Relaxed surfaces of Cd2ZnSe3 (Imm2)

Miller indices refer to the conventional cell with roughly a = 4.3 Å, b = 12.8 Å, c = 6.1 Å. A slab's termination, or an adsorbate's site, needn't be the most stable one. Unless it was free, the lattice is the bulk crystal's, which may come from another functional.

A (010) slab (4 Cd, 6 Se and 2 Zn atoms), relaxed in r2SCAN+rVV10:
12
Lattice="4.179 0 0 0 5.9759 0 0 0 24.8032" pbc="T T F"
Se 2.09 1.654 7.037
Cd 0 0.333 7.751
Zn 2.09 2.895 9.105
Se 0 4.234 9.304
Se 2.09 1.496 11.166
Cd 0 5.865 11.413
Cd 2.09 2.877 13.39
Se 0 4.484 13.637
Se 2.09 1.246 15.499
Zn 0 5.883 15.698
Cd 2.09 3.321 17.052
Se 0 4.641 17.766

A (100) slab (10 Cd, 15 Se and 5 Zn atoms), relaxed in r2SCAN+rVV10:
30
Lattice="5.9759 0 0 0 12.61 0 0 0 22.738" pbc="T T F"
Se 4.558 1.954 6.951
Se 4.558 10.656 6.951
Se 4.307 6.305 7.118
Zn 5.665 0 7.727
Cd 5.654 4.176 7.658
Cd 5.654 8.434 7.658
Cd 3.127 2.058 9.154
Zn 3.133 6.305 9.238
Cd 3.127 10.552 9.154
Se 1.453 0 9.341
Se 1.709 4.294 9.267
Se 1.709 8.316 9.267
Zn 0.073 0 11.369
Se 4.626 1.999 11.369
Cd 0.114 4.216 11.369
Se 4.427 6.305 11.369
Cd 0.114 8.394 11.369
Se 4.626 10.611 11.369
Se 1.453 0 13.397
Se 1.709 4.294 13.471
Zn 3.133 6.305 13.5
Se 1.709 8.316 13.471
Cd 3.127 2.058 13.584
Cd 3.127 10.552 13.584
Zn 5.665 0 15.011
Cd 5.654 4.176 15.08
Cd 5.654 8.434 15.08
Se 4.307 6.305 15.62
Se 4.558 1.954 15.787
Se 4.558 10.656 15.787

A (132) slab (10 Cd, 15 Se and 5 Zn atoms), relaxed in r2SCAN+rVV10 with the first 6 atoms held:
30
Lattice="7.2833 0 0 0.0538 10.2745 0 0 0 23.0322" pbc="T T F"
Se 4.938 4.336 11.398
Cd 2.478 3.389 11.53
Zn 4.884 6.809 11.515
Se 7.188 7.61 11.532
Cd 7.296 10.239 11.488
Se 2.473 0.759 11.634
Se 2.39 0.671 7.113
Se 0.136 7.852 7.097
Se 5.072 4.1 7.199
Cd 2.759 3.126 7.787
Cd 5.281 6.597 7.783
Zn 0.345 10.107 7.843
Se 6.085 0.967 9.334
Zn 6.051 3.452 9.324
Cd 1.177 6.881 9.303
Cd 3.66 10.261 9.34
Se 1.093 4.237 9.433
Se 3.696 7.632 9.547
Se 3.69 7.745 13.472
Se 5.909 0.787 13.598
Cd 5.991 3.422 13.694
Se 1.252 4.187 13.734
Zn 3.661 10.215 13.675
Cd 1.21 6.839 13.756
Zn 2.797 3.071 15.178
Cd 0.376 10.007 15.244
Cd 5.161 6.583 15.269
Se 2.635 0.761 15.745
Se 4.794 4.114 15.929
Se 0.13 7.572 16.038

A (130) slab (20 Cd, 30 Se and 10 Zn atoms), relaxed in r2SCAN+rVV10:
60
Lattice="5.9759 0 0 0 17.7817 0 0 0 29.2578" pbc="T T F"
Cd 0.033 14.95 8.423
Se 4.426 4.534 8.501
Cd 0.057 8.88 8.484
Se 1.723 13.176 8.485
Zn 5.936 2.862 8.575
Se 1.516 1.239 8.732
Se 1.853 7.232 8.666
Se 4.18 10.46 8.708
Se 4.318 16.705 8.681
Cd 2.989 2.975 10.142
Cd 0.02 11.873 10.099
Cd 2.977 14.899 10.13
Zn 5.925 0.01 10.23
Cd 0.043 5.922 10.163
Zn 3.021 8.815 10.179
Se 1.569 10.265 11.545
Se 4.58 1.486 11.641
Se 4.372 7.379 11.68
Se 4.569 13.457 11.677
Se 1.3 16.287 11.663
Se 1.587 4.514 11.771
Cd 2.945 0.011 13.087
Cd 0.002 8.874 13.14
Cd 2.989 11.877 13.089
Zn 5.962 14.825 13.145
Zn 3.008 5.942 13.157
Cd 5.97 3.038 13.255
Se 4.564 16.274 14.521
Se 1.591 7.343 14.578
Se 1.332 13.327 14.569
Se 1.576 1.559 14.736
Se 4.32 4.507 14.689
Se 4.579 10.49 14.68
Cd 2.982 14.796 16.002
Zn 2.974 3.008 16.112
Cd 2.99 8.959 16.117
Zn 0.02 11.892 16.1
Cd 5.933 0.041 16.171
Cd 0.001 5.957 16.169
Se 4.575 13.32 17.487
Se 4.288 1.547 17.595
Se 1.581 4.376 17.58
Se 1.384 10.454 17.578
Se 1.592 16.347 17.617
Se 4.557 7.568 17.712
Zn 2.937 0.041 19.028
Cd 5.965 2.935 19.128
Zn 0.033 9.018 19.079
Cd 3.031 11.911 19.095
Cd 0.001 14.858 19.116
Cd 3.008 5.96 19.159
Se 1.192 7.373 20.55
Se 4.504 16.595 20.526
Se 1.33 1.128 20.577
Se 4.841 10.601 20.591
Zn 2.948 14.971 20.683
Cd 3.02 2.883 20.835
Se 4.711 4.657 20.772
Cd 3.045 8.953 20.774
Se 1.438 13.299 20.756
